Relaxed structures from a DFT study of C on Se's site in free-standing monolayer InSe

They can include metastable forms and reference structures, such as a clean host or a free molecule. Learned potentials proposed many of the starting structures, and made any amorphous part.

A slab (CIn72Se71, charge +1, net moment 1 μB), relaxed in HSE06:
144
Lattice="24.2335 0 0 -12.1167 20.9868 0 0 0 21" pbc="T T F"
Se -0.055 2.232 7.512
Se 10.009 19.674 7.533
Se 20.025 2.276 7.651
Se -9.979 19.739 7.693
Se 5.963 19.753 7.717
Se 16.062 2.33 7.813
Se 18.14 5.875 7.821
Se 8.038 16.239 7.83
Se 12.132 16.267 7.817
Se 14.092 5.837 7.924
Se -2.004 5.943 7.911
Se 16.148 9.339 7.924
Se -4.032 9.355 7.923
Se -6.048 12.818 7.926
Se 10.081 12.778 7.918
Se 14.143 12.803 7.91
Se -8.037 16.288 7.891
Se -4.029 16.316 7.93
Se -0.019 16.302 7.931
Se 3.996 16.265 7.882
Se -6.049 19.831 7.93
Se 1.961 19.804 7.88
Se 12.032 2.34 7.953
Se 10.036 5.82 8.015
Se 0.018 9.306 7.976
Se 8.038 9.278 8.02
Se 12.092 9.311 7.956
Se 6.025 12.742 7.962
Se -2.011 12.81 7.953
Se 2.012 12.771 7.98
Se -2.06 19.831 7.96
Se 7.946 2.35 8.063
Se 5.984 5.786 8.098
Se 3.988 9.197 8.092
Se 3.775 2.376 8.367
Se 1.938 5.566 8.39
In 22.127 3.43 8.591
In 12.058 20.797 8.727
In 8.049 20.869 8.866
In 18.087 3.514 9.006
In 10.078 17.45 8.996
In 16.127 7.001 9.149
In 20.124 7.02 9.134
In 12.111 13.969 9.137
In 6.034 17.459 9.061
In 14.142 17.469 9.055
In 4.018 20.97 9.055
In 14.088 3.494 9.156
In 12.088 6.99 9.22
In -2.013 10.49 9.212
In 10.08 10.475 9.221
In 14.122 10.489 9.188
In 18.168 10.5 9.186
In 8.06 13.949 9.16
In -4.038 13.988 9.189
In 0.001 13.984 9.209
In 4.032 13.968 9.198
In 16.158 13.975 9.171
In -6.051 17.483 9.17
In -2.023 17.486 9.195
In 2.01 17.477 9.151
In -8.109 20.875 9.198
In -0.021 20.982 9.185
In 10.032 3.488 9.259
In -0.011 7.047 9.314
In 8.037 6.97 9.306
In 6.024 10.442 9.273
In 2.005 10.475 9.286
In -4.066 20.975 9.252
In 5.968 3.496 9.399
In 4.006 6.906 9.421
In 1.458 3.147 9.453
C 0.476 2.586 11.431
In 0.179 0.299 11.455
In -1.558 3.498 11.583
In 8.173 20.971 11.652
In 18.262 3.536 11.793
In 10.177 17.625 11.797
In 16.22 0.014 11.854
In -4.028 6.978 11.925
In 12.127 14.026 11.936
In 6.104 17.534 11.861
In -10.114 17.568 11.859
In 12.155 0.004 11.983
In 14.197 3.497 11.957
In 12.14 7.001 12.02
In 16.177 6.995 11.952
In -6.047 10.494 11.988
In -2.006 10.512 12.017
In 10.115 10.52 12.021
In 14.144 10.507 11.989
In -8.083 14.015 11.971
In -4.036 14.002 11.988
In 0.017 14.012 12.009
In 4.07 14.029 11.996
In 8.117 14.052 11.959
In -6.045 17.497 11.973
In -2.001 17.496 11.995
In 2.054 17.508 11.951
In -8.043 20.929 11.994
In 10.129 3.495 12.06
In 8.107 7.013 12.11
In 0.025 7.097 12.099
In 2.031 10.527 12.088
In 6.081 10.53 12.073
In -4.022 20.981 12.052
In 6.117 3.553 12.183
In 4.122 7.023 12.207
Se 20.519 2.399 12.703
In 1.931 3.474 12.722
Se 10.308 20.071 12.866
Se -1.965 5.665 13.045
Se 6.195 19.904 13.048
Se -10.239 19.967 13.044
Se 16.301 2.34 13.114
Se 12.115 16.405 13.116
Se 8.17 16.453 13.101
Se 12.193 2.331 13.246
Se 14.184 5.819 13.227
Se 18.217 5.786 13.168
Se -4.018 9.281 13.225
Se 16.17 9.316 13.226
Se -6.063 12.835 13.232
Se 10.122 12.88 13.228
Se 14.13 12.856 13.22
Se -4.034 16.333 13.241
Se -8.125 16.387 13.172
Se 0.04 16.355 13.238
Se 4.112 16.392 13.188
Se 2.112 19.854 13.178
Se 10.143 5.83 13.313
Se 12.138 9.341 13.263
Se 8.108 9.365 13.317
Se -2.016 12.845 13.256
Se 2.049 12.882 13.282
Se 6.105 12.899 13.257
Se -6.049 19.802 13.294
Se -1.974 19.824 13.261
Se 4.096 2.253 13.395
Se 8.125 2.311 13.353
Se -0.008 9.391 13.366
Se 4.055 9.386 13.374
Se 2.009 5.935 13.488
Se 6.12 5.857 13.469

A slab (CIn72Se71), relaxed in HSE06:
144
Lattice="24.2335 0 0 -12.1167 20.9868 0 0 0 21" pbc="T T F"
Se 0 2.332 7.809
Se 4.044 2.329 7.857
Se 8.078 2.333 7.877
Se 12.117 2.333 7.883
Se 16.156 2.333 7.877
Se 20.19 2.33 7.859
Se -2.02 5.835 7.858
Se 2.02 5.835 7.857
Se 6.061 5.831 7.87
Se 10.098 5.83 7.884
Se 14.136 5.83 7.885
Se 18.173 5.831 7.87
Se -4.04 9.327 7.878
Se 0 9.335 7.862
Se 4.04 9.327 7.878
Se 8.079 9.328 7.885
Se 12.117 9.327 7.89
Se 16.155 9.328 7.885
Se -6.06 12.824 7.885
Se -2.02 12.827 7.876
Se 2.02 12.827 7.877
Se 6.06 12.824 7.885
Se 10.097 12.824 7.887
Se 14.136 12.824 7.887
Se -8.079 16.322 7.879
Se -4.038 16.321 7.876
Se 0 16.323 7.879
Se 4.038 16.321 7.877
Se 8.079 16.322 7.88
Se 12.117 16.319 7.873
Se -10.093 19.818 7.86
Se -6.052 19.817 7.861
Se -2.017 19.82 7.875
Se 2.018 19.82 7.876
Se 6.052 19.817 7.862
Se 10.094 19.818 7.86
In 0 0.017 9.097
In 8.077 -0.002 9.124
In 12.117 -0.001 9.132
In 16.157 -0.002 9.125
In -2.006 3.49 9.095
In 2.007 3.491 9.094
In 6.054 3.499 9.122
In 10.096 3.497 9.136
In 14.138 3.497 9.136
In 18.18 3.499 9.122
In -4.038 6.99 9.123
In 0 7.002 9.11
In 4.038 6.99 9.122
In 8.076 6.994 9.134
In 12.117 6.994 9.14
In 16.158 6.994 9.134
In -6.057 10.492 9.137
In -2.017 10.493 9.125
In 2.018 10.493 9.126
In 6.057 10.492 9.137
In 10.097 10.493 9.142
In 14.137 10.493 9.141
In -8.078 13.993 9.138
In -4.038 13.991 9.133
In 0 13.99 9.131
In 4.038 13.991 9.133
In 8.078 13.993 9.139
In 12.117 13.993 9.137
In -10.101 17.492 9.124
In -6.057 17.491 9.125
In -2.02 17.489 9.13
In 2.02 17.489 9.131
In 6.058 17.491 9.127
In 10.101 17.493 9.125
In -8.072 20.983 9.11
In 8.072 20.983 9.111
In 4.033 0.004 11.906
In 8.07 0.001 11.923
In 12.117 0 11.93
In 16.163 0.001 11.924
In 20.201 0.004 11.906
In 0 0.195 11.944
In -1.85 3.4 11.941
In 1.85 3.4 11.939
In 6.019 3.499 11.918
In 10.087 3.496 11.935
In 14.147 3.496 11.935
In 18.214 3.499 11.918
In -4.02 6.961 11.919
In 0 6.988 11.906
In 4.02 6.961 11.918
In 8.071 6.992 11.933
In 12.117 6.994 11.939
In 16.163 6.992 11.934
In -6.051 10.485 11.936
In -2.017 10.486 11.924
In 2.017 10.486 11.924
In 6.052 10.485 11.937
In 10.095 10.495 11.94
In 14.138 10.495 11.94
In -8.081 14.001 11.937
In -4.039 13.991 11.931
In 0 13.988 11.93
In 4.039 13.991 11.932
In 8.081 14.001 11.938
In 12.117 13.999 11.936
In -10.118 17.521 11.92
In -6.064 17.495 11.924
In -2.022 17.49 11.929
In 2.022 17.49 11.93
In 6.064 17.495 11.925
In 10.118 17.521 11.921
C 0 2.332 12.364
Se 3.971 2.339 13.138
Se 20.262 2.339 13.138
Se -1.992 5.768 13.138
Se 1.992 5.768 13.138
Se -10.136 19.875 13.139
Se 10.136 19.875 13.14
Se 8.049 2.334 13.171
Se 12.117 2.332 13.182
Se 16.184 2.334 13.172
Se 6.046 5.822 13.181
Se 10.092 5.828 13.188
Se 14.141 5.828 13.188
Se 18.187 5.823 13.181
Se -4.027 9.301 13.173
Se 0 9.312 13.175
Se 4.027 9.301 13.172
Se 8.074 9.324 13.189
Se 12.117 9.327 13.191
Se 16.16 9.324 13.189
Se -6.059 12.825 13.184
Se -2.02 12.819 13.181
Se 2.02 12.819 13.181
Se 6.059 12.825 13.184
Se 10.099 12.83 13.19
Se 14.135 12.83 13.19
Se -8.094 16.346 13.174
Se -4.045 16.326 13.18
Se 0 16.323 13.18
Se 4.045 16.326 13.181
Se 8.094 16.346 13.174
Se 12.117 16.337 13.184
Se -6.072 19.829 13.174
Se -2.025 19.824 13.18
Se 2.025 19.824 13.18
Se 6.072 19.829 13.175

A slab (CIn72Se71), relaxed in HSE06:
144
Lattice="24.2335 0 0 -12.1167 20.9868 0 0 0 21" pbc="T T F"
Se -0.108 2.266 7.548
Se 20.041 2.302 7.563
Se 9.998 19.699 7.562
Se -2.018 5.949 7.718
Se -9.989 19.756 7.712
Se 5.981 19.773 7.749
Se 16.074 2.333 7.829
Se 18.145 5.854 7.821
Se 8.04 16.248 7.83
Se 12.125 16.281 7.823
Se 14.092 5.833 7.91
Se 0.018 9.309 7.943
Se 12.09 9.31 7.944
Se 16.144 9.335 7.902
Se -4.042 9.361 7.891
Se -6.055 12.824 7.909
Se -2.014 12.821 7.926
Se 10.08 12.782 7.91
Se 14.139 12.808 7.902
Se -8.047 16.299 7.893
Se -4.036 16.324 7.925
Se -0.018 16.31 7.924
Se 4.002 16.276 7.878
Se -6.061 19.84 7.943
Se 1.964 19.808 7.879
Se 12.034 2.339 7.951
Se 10.032 5.816 8.006
Se 8.036 9.274 8.006
Se 6.025 12.746 7.951
Se 2.013 12.777 7.96
Se -2.062 19.835 7.96
Se 7.938 2.35 8.067
Se 5.972 5.777 8.093
Se 3.987 9.193 8.068
Se 3.745 2.386 8.386
Se 1.922 5.543 8.382
In 12.044 20.852 8.749
In 22.064 3.493 8.752
In 8.059 20.973 8.873
In 18.155 3.478 9.003
In 10.072 17.479 9.004
In 16.145 6.99 9.129
In 20.196 6.987 9.062
In 12.108 13.98 9.129
In 2.013 17.482 9.147
In 6.041 17.474 9.066
In 14.132 17.491 9.063
In 4.022 20.976 9.066
In 14.099 3.493 9.151
In -0.097 6.995 9.22
In 12.092 6.984 9.204
In -2.016 10.485 9.169
In 10.077 10.474 9.205
In 14.127 10.486 9.169
In 18.17 10.494 9.159
In -4.04 13.987 9.17
In -0.001 13.982 9.188
In 4.029 13.973 9.184
In 8.058 13.958 9.151
In 16.156 13.981 9.16
In -6.059 17.49 9.17
In -2.025 17.487 9.188
In -8.125 20.895 9.217
In -0.018 20.983 9.184
In 10.03 3.484 9.252
In 8.024 6.962 9.29
In 6.015 10.438 9.253
In 1.995 10.466 9.254
In -4.071 20.976 9.255
In 5.94 3.485 9.4
In 3.969 6.894 9.399
In 1.392 3.133 9.501
In 0.187 0.327 11.487
C 0.442 2.584 11.503
In -1.642 3.49 11.49
In 20.299 0.058 11.675
In 18.346 3.486 11.802
In 10.175 17.642 11.802
In 16.225 0.015 11.862
In 14.211 3.495 11.948
In -3.972 6.936 11.866
In 16.196 6.981 11.927
In 12.127 14.03 11.927
In 8.115 14.054 11.949
In 2.056 17.507 11.946
In 6.107 17.537 11.863
In -10.114 17.577 11.867
In 12.16 0.002 11.981
In -0.023 7.042 12.019
In 12.146 6.995 12.003
In -6.039 10.48 11.957
In -2.005 10.495 11.972
In 10.114 10.516 12.003
In 14.152 10.5 11.969
In -8.079 14.011 11.958
In -4.033 13.991 11.969
In 0.014 14.002 11.988
In 4.064 14.024 11.981
In -6.045 17.495 11.973
In -2.001 17.492 11.988
In -8.046 20.935 12.016
In 10.133 3.49 12.052
In 8.099 7.006 12.093
In 2.022 10.509 12.053
In 6.072 10.524 12.052
In -4.021 20.978 12.054
In 6.11 3.542 12.184
In 4.104 7.013 12.183
In 1.923 3.434 12.75
Se 20.509 2.381 12.876
Se 10.301 20.067 12.875
Se 6.199 19.899 13.042
Se 16.308 2.347 13.101
Se -1.972 5.645 13.067
Se 18.241 5.785 13.114
Se 8.169 16.445 13.1
Se 12.113 16.399 13.114
Se -10.231 19.952 13.07
Se 12.199 2.332 13.239
Se 14.192 5.822 13.212
Se -4.014 9.261 13.169
Se 12.14 9.338 13.242
Se 16.176 9.309 13.201
Se -6.059 12.823 13.21
Se -2.015 12.828 13.228
Se 14.132 12.849 13.203
Se 6.102 12.893 13.239
Se 10.12 12.874 13.213
Se -4.031 16.32 13.229
Se 0.039 16.343 13.224
Se -8.121 16.375 13.168
Se 4.108 16.382 13.181
Se 2.108 19.847 13.18
Se 10.144 5.831 13.297
Se -0.012 9.354 13.302
Se 4.05 9.384 13.35
Se 8.105 9.364 13.297
Se 2.044 12.866 13.257
Se -6.038 19.792 13.301
Se -1.969 19.817 13.257
Se 4.123 2.248 13.433
Se 8.136 2.31 13.351
Se 1.992 5.934 13.434
Se 6.114 5.86 13.452

A slab (CIn72Se71), relaxed in HSE06:
144
Lattice="24.2335 0 0 -12.1167 20.9868 0 0 0 21" pbc="T T F"
Se -0.114 2.266 7.547
Se 20.038 2.304 7.561
Se 9.995 19.699 7.561
Se -2.019 5.952 7.712
Se -9.991 19.759 7.712
Se 5.978 19.775 7.749
Se 16.071 2.335 7.829
Se 18.144 5.855 7.822
Se 8.038 16.248 7.828
Se 12.124 16.283 7.822
Se 14.09 5.834 7.911
Se 0.016 9.313 7.942
Se 12.089 9.311 7.943
Se 16.142 9.336 7.901
Se -4.044 9.363 7.892
Se -6.056 12.826 7.909
Se -2.016 12.824 7.925
Se 10.078 12.783 7.91
Se 14.137 12.809 7.901
Se -8.049 16.301 7.891
Se -4.038 16.326 7.925
Se -0.02 16.311 7.924
Se 4 16.278 7.879
Se -6.063 19.842 7.942
Se 1.961 19.81 7.879
Se 12.031 2.341 7.951
Se 10.031 5.818 8.007
Se 8.035 9.276 8.006
Se 6.023 12.747 7.951
Se 2.011 12.778 7.96
Se -2.064 19.837 7.96
Se 7.936 2.353 8.067
Se 5.971 5.779 8.091
Se 3.986 9.194 8.067
Se 3.743 2.389 8.382
Se 1.921 5.545 8.384
In 22.06 3.498 8.75
In 12.04 20.853 8.749
In 8.058 20.975 8.872
In 18.153 3.479 9.004
In 10.07 17.479 9.003
In 16.143 6.992 9.128
In 20.196 6.988 9.061
In 12.107 13.982 9.127
In -10.102 17.494 9.063
In 2.011 17.484 9.147
In 6.041 17.476 9.065
In 4.019 20.978 9.065
In 12.096 -0.002 9.184
In 14.097 3.494 9.151
In -0.1 6.997 9.216
In 12.091 6.986 9.205
In -2.018 10.489 9.169
In 10.076 10.476 9.205
In 14.126 10.487 9.169
In 18.167 10.496 9.159
In -4.042 13.989 9.17
In -0.003 13.985 9.188
In 4.027 13.974 9.184
In 8.056 13.959 9.151
In 16.154 13.984 9.158
In -6.061 17.492 9.169
In -2.027 17.489 9.188
In -8.127 20.899 9.216
In 10.028 3.486 9.253
In 8.022 6.963 9.29
In 6.014 10.439 9.253
In 1.994 10.467 9.254
In -4.074 20.978 9.254
In 5.937 3.487 9.399
In 3.969 6.896 9.399
In 1.39 3.134 9.498
In 0.183 0.327 11.487
C 0.438 2.584 11.499
In -1.644 3.492 11.487
In 20.296 0.058 11.673
In 18.343 3.485 11.803
In 10.17 17.64 11.802
In 16.222 0.016 11.862
In 14.209 3.496 11.949
In -3.972 6.935 11.865
In 16.194 6.983 11.927
In 12.125 14.03 11.926
In 8.112 14.055 11.948
In 2.053 17.509 11.947
In 6.105 17.538 11.862
In -10.116 17.577 11.866
In 12.158 0.003 11.981
In -0.029 7.044 12.015
In 12.145 6.996 12.004
In -6.042 10.48 11.957
In -2.008 10.498 11.972
In 10.112 10.517 12.003
In 14.15 10.501 11.97
In -8.081 14.012 11.957
In -4.036 13.993 11.969
In 0.012 14.004 11.988
In 4.062 14.025 11.981
In -6.048 17.496 11.971
In -2.003 17.493 11.988
In -8.05 20.939 12.015
In 10.13 3.491 12.052
In 8.096 7.006 12.093
In 2.02 10.509 12.053
In 6.069 10.525 12.052
In -4.024 20.98 12.053
In 6.104 3.544 12.182
In 4.102 7.012 12.182
In 1.916 3.438 12.746
Se 20.508 2.382 12.874
Se 10.297 20.066 12.874
Se 6.197 19.901 13.04
Se 16.306 2.347 13.102
Se -1.973 5.645 13.068
Se 18.239 5.786 13.113
Se 8.166 16.445 13.101
Se 12.11 16.4 13.112
Se -10.233 19.954 13.068
Se 12.197 2.333 13.239
Se 14.19 5.823 13.212
Se -4.016 9.261 13.167
Se 12.138 9.34 13.243
Se 16.173 9.309 13.203
Se -6.061 12.824 13.209
Se -2.017 12.83 13.229
Se 14.129 12.85 13.202
Se 6.099 12.894 13.239
Se 10.118 12.875 13.212
Se -4.034 16.322 13.229
Se 0.037 16.345 13.225
Se -8.124 16.376 13.167
Se 4.106 16.384 13.181
Se 2.106 19.849 13.181
Se 8.131 2.311 13.349
Se 10.142 5.833 13.296
Se -0.015 9.355 13.299
Se 4.048 9.384 13.349
Se 8.103 9.364 13.296
Se 2.041 12.867 13.256
Se -6.042 19.794 13.298
Se -1.972 19.819 13.257
Se 4.116 2.251 13.432
Se 1.987 5.937 13.431
Se 6.111 5.86 13.453

A slab (CIn72Se71, charge -1, net moment 1 μB), relaxed in HSE06:
144
Lattice="24.2335 0 0 -12.1167 20.9868 0 0 0 21" pbc="T T F"
Se 0 2.332 7.846
Se 4.034 2.331 7.831
Se 20.201 2.331 7.831
Se -2.015 5.825 7.831
Se 2.016 5.825 7.83
Se -10.099 19.826 7.831
Se 10.1 19.826 7.831
Se 8.076 2.334 7.864
Se 12.117 2.334 7.867
Se 16.158 2.334 7.865
Se 6.054 5.827 7.864
Se 10.096 5.83 7.868
Se 14.138 5.83 7.869
Se 18.181 5.827 7.864
Se -4.039 9.324 7.865
Se 0 9.326 7.857
Se 4.04 9.324 7.864
Se 8.078 9.326 7.868
Se 12.117 9.327 7.871
Se 16.156 9.326 7.869
Se -6.06 12.824 7.867
Se -2.02 12.826 7.86
Se 2.02 12.826 7.861
Se 6.06 12.824 7.867
Se 10.099 12.826 7.869
Se 14.136 12.826 7.869
Se -8.08 16.324 7.864
Se -4.038 16.322 7.86
Se 0 16.323 7.863
Se 4.039 16.322 7.861
Se 8.081 16.324 7.865
Se 12.117 16.329 7.864
Se -6.059 19.821 7.857
Se -2.018 19.821 7.86
Se 2.019 19.821 7.86
Se 6.06 19.821 7.857
In 4.018 0.012 9.099
In 8.07 0 9.111
In 12.117 -0.001 9.115
In 16.164 0 9.111
In 20.216 0.012 9.099
In 6.026 3.482 9.107
In 10.091 3.494 9.119
In 14.143 3.494 9.119
In 18.208 3.482 9.107
In -4.008 6.975 9.108
In 0 6.971 9.099
In 4.009 6.975 9.107
In 8.066 6.988 9.118
In 12.117 6.992 9.122
In 16.168 6.988 9.118
In -6.052 10.489 9.119
In -2.015 10.487 9.111
In 2.016 10.486 9.111
In 6.052 10.489 9.119
In 10.095 10.495 9.122
In 14.139 10.495 9.122
In -8.078 13.999 9.119
In -4.038 13.991 9.115
In 0 13.988 9.114
In 4.039 13.991 9.115
In 8.079 13.998 9.12
In 12.117 14.005 9.118
In -10.099 17.525 9.108
In -6.062 17.496 9.111
In -2.021 17.49 9.114
In 2.022 17.49 9.114
In 6.062 17.496 9.111
In 10.1 17.525 9.108
In 0 0.009 9.162
In -2.011 3.493 9.163
In 2.012 3.493 9.161
In 4.011 0.016 11.905
In 8.066 0.002 11.909
In 12.117 0 11.914
In 16.169 0.002 11.91
In 20.223 0.016 11.905
In 5.996 3.483 11.907
In 10.084 3.493 11.917
In 14.151 3.493 11.917
In 18.238 3.483 11.907
In -3.995 6.949 11.908
In 3.995 6.949 11.907
In 0 6.963 11.905
In 8.061 6.986 11.916
In 12.117 6.991 11.92
In 16.173 6.986 11.916
In -6.047 10.483 11.918
In -2.015 10.481 11.91
In 2.016 10.481 11.91
In 6.048 10.483 11.918
In 10.094 10.496 11.92
In 14.141 10.496 11.92
In -8.081 14.006 11.918
In -4.039 13.991 11.914
In 0 13.986 11.913
In 4.039 13.991 11.914
In 8.081 14.005 11.918
In 12.117 14.011 11.916
In -10.115 17.55 11.907
In -6.067 17.498 11.909
In -2.023 17.491 11.913
In 2.024 17.491 11.913
In 6.067 17.498 11.91
In 10.116 17.55 11.908
In 0.001 0.235 11.98
In -1.815 3.38 11.981
In 1.816 3.38 11.98
C 0.001 2.332 12.496
Se 3.993 2.331 13.165
Se 8.054 2.336 13.155
Se 12.117 2.333 13.164
Se 16.18 2.336 13.155
Se 20.241 2.331 13.165
Se -1.995 5.79 13.165
Se 1.996 5.79 13.165
Se 6.043 5.821 13.159
Se 10.092 5.829 13.168
Se 14.142 5.829 13.168
Se 18.191 5.821 13.16
Se -4.03 9.305 13.155
Se 0 9.316 13.156
Se 4.031 9.305 13.155
Se 8.075 9.323 13.168
Se 12.117 9.327 13.17
Se 16.159 9.323 13.168
Se -6.059 12.824 13.164
Se -2.02 12.821 13.163
Se 2.02 12.821 13.163
Se 6.06 12.824 13.164
Se 10.099 12.83 13.169
Se 14.135 12.83 13.168
Se -8.093 16.342 13.155
Se -4.043 16.325 13.163
Se 0 16.323 13.162
Se 4.043 16.325 13.163
Se 8.093 16.341 13.155
Se 12.117 16.341 13.16
Se -6.068 19.827 13.156
Se -2.023 19.824 13.163
Se 2.023 19.824 13.163
Se 6.069 19.826 13.156
Se -10.119 19.861 13.165
Se 10.12 19.861 13.165

A slab (CIn72Se71, charge -1, net moment 1 μB), relaxed in HSE06:
144
Lattice="24.2335 0 0 -12.1167 20.9868 0 0 0 21" pbc="T T F"
Se 20.039 2.304 7.549
Se 9.996 19.7 7.549
Se -0.105 2.271 7.555
Se -2.018 5.955 7.704
Se -9.988 19.759 7.704
Se 5.979 19.775 7.74
Se 16.072 2.335 7.823
Se 18.145 5.856 7.814
Se 8.039 16.249 7.823
Se 12.124 16.284 7.814
Se 12.03 2.341 7.948
Se 14.089 5.834 7.904
Se 0.017 9.314 7.94
Se 12.086 9.31 7.939
Se 16.141 9.336 7.894
Se -4.043 9.364 7.884
Se 6.023 12.745 7.948
Se -6.057 12.826 7.901
Se -2.015 12.824 7.919
Se 10.077 12.782 7.904
Se 14.136 12.809 7.895
Se -8.049 16.301 7.884
Se -4.038 16.327 7.919
Se -0.019 16.312 7.918
Se 4 16.278 7.872
Se -6.062 19.843 7.94
Se 1.961 19.81 7.872
Se 10.028 5.817 8.004
Se 8.032 9.273 8.004
Se 2.012 12.778 7.956
Se -2.064 19.838 7.956
Se 7.932 2.353 8.07
Se 5.968 5.777 8.095
Se 3.985 9.191 8.07
Se 3.739 2.389 8.378
Se 1.919 5.541 8.378
In 22.06 3.503 8.747
In 12.044 20.851 8.747
In 8.06 20.977 8.859
In 18.157 3.479 8.995
In 10.072 17.483 8.996
In 14.097 3.495 9.146
In -4.035 6.988 9.054
In 16.143 6.99 9.121
In 8.056 13.958 9.147
In 12.106 13.982 9.121
In -10.102 17.496 9.055
In 2.012 17.484 9.141
In 6.041 17.477 9.057
In 4.02 20.978 9.057
In -0.1 6.997 9.217
In 12.088 6.984 9.2
In -2.017 10.488 9.165
In 10.073 10.474 9.2
In 14.124 10.486 9.163
In 18.168 10.495 9.152
In -4.042 13.989 9.163
In -0.002 13.984 9.183
In 4.027 13.975 9.179
In 16.154 13.984 9.152
In -6.062 17.493 9.165
In -2.027 17.49 9.183
In -8.127 20.9 9.217
In -0.02 20.985 9.179
In 10.025 3.486 9.253
In 8.018 6.961 9.29
In 6.012 10.437 9.254
In 1.995 10.467 9.253
In -4.074 20.979 9.253
In 5.93 3.485 9.407
In 3.964 6.89 9.407
In 1.397 3.138 9.515
In 0.178 0.331 11.487
C 0.434 2.582 11.505
In -1.644 3.486 11.486
In 20.298 0.06 11.662
In 18.346 3.483 11.796
In 10.17 17.645 11.797
In 16.223 0.017 11.856
In 14.21 3.494 11.946
In -3.97 6.934 11.861
In 16.193 6.982 11.921
In 12.123 14.03 11.921
In 8.112 14.057 11.946
In 2.055 17.509 11.942
In 6.107 17.539 11.856
In -10.116 17.579 11.861
In 12.158 0.003 11.979
In -0.022 7.043 12.021
In 12.142 6.995 12.001
In -6.042 10.48 11.952
In -2.008 10.5 11.969
In 10.109 10.516 12.001
In 14.148 10.5 11.965
In -8.081 14.012 11.952
In -4.035 13.993 11.964
In 0.012 14.004 11.985
In 4.062 14.026 11.979
In -6.047 17.495 11.97
In -2.003 17.493 11.984
In -8.047 20.944 12.021
In 10.13 3.488 12.055
In 8.092 7.004 12.095
In 2.02 10.51 12.054
In 6.066 10.527 12.055
In -4.025 20.979 12.054
In 6.094 3.53 12.195
In 4.085 7.01 12.195
In 1.877 3.416 12.816
Se 20.507 2.379 12.871
Se 10.294 20.068 12.871
Se 6.199 19.902 13.031
Se 16.308 2.346 13.095
Se -1.975 5.644 13.063
Se 18.238 5.784 13.104
Se 8.167 16.448 13.095
Se 12.109 16.4 13.105
Se -10.236 19.952 13.063
Se 12.201 2.331 13.237
Se 14.19 5.822 13.207
Se -4.017 9.261 13.161
Se 12.137 9.339 13.238
Se 16.173 9.309 13.196
Se -6.062 12.823 13.203
Se -2.019 12.833 13.225
Se 14.129 12.849 13.196
Se 6.099 12.899 13.238
Se 10.117 12.875 13.208
Se -4.032 16.32 13.225
Se 0.039 16.345 13.219
Se -8.124 16.375 13.162
Se 4.108 16.386 13.176
Se 2.108 19.849 13.176
Se 10.142 5.831 13.295
Se -0.02 9.362 13.299
Se 8.101 9.365 13.296
Se 2.041 12.871 13.254
Se -6.039 19.787 13.299
Se -1.969 19.817 13.254
Se 4.113 2.24 13.448
Se 8.136 2.307 13.353
Se 1.977 5.94 13.447
Se 4.046 9.391 13.353
Se 6.107 5.858 13.451
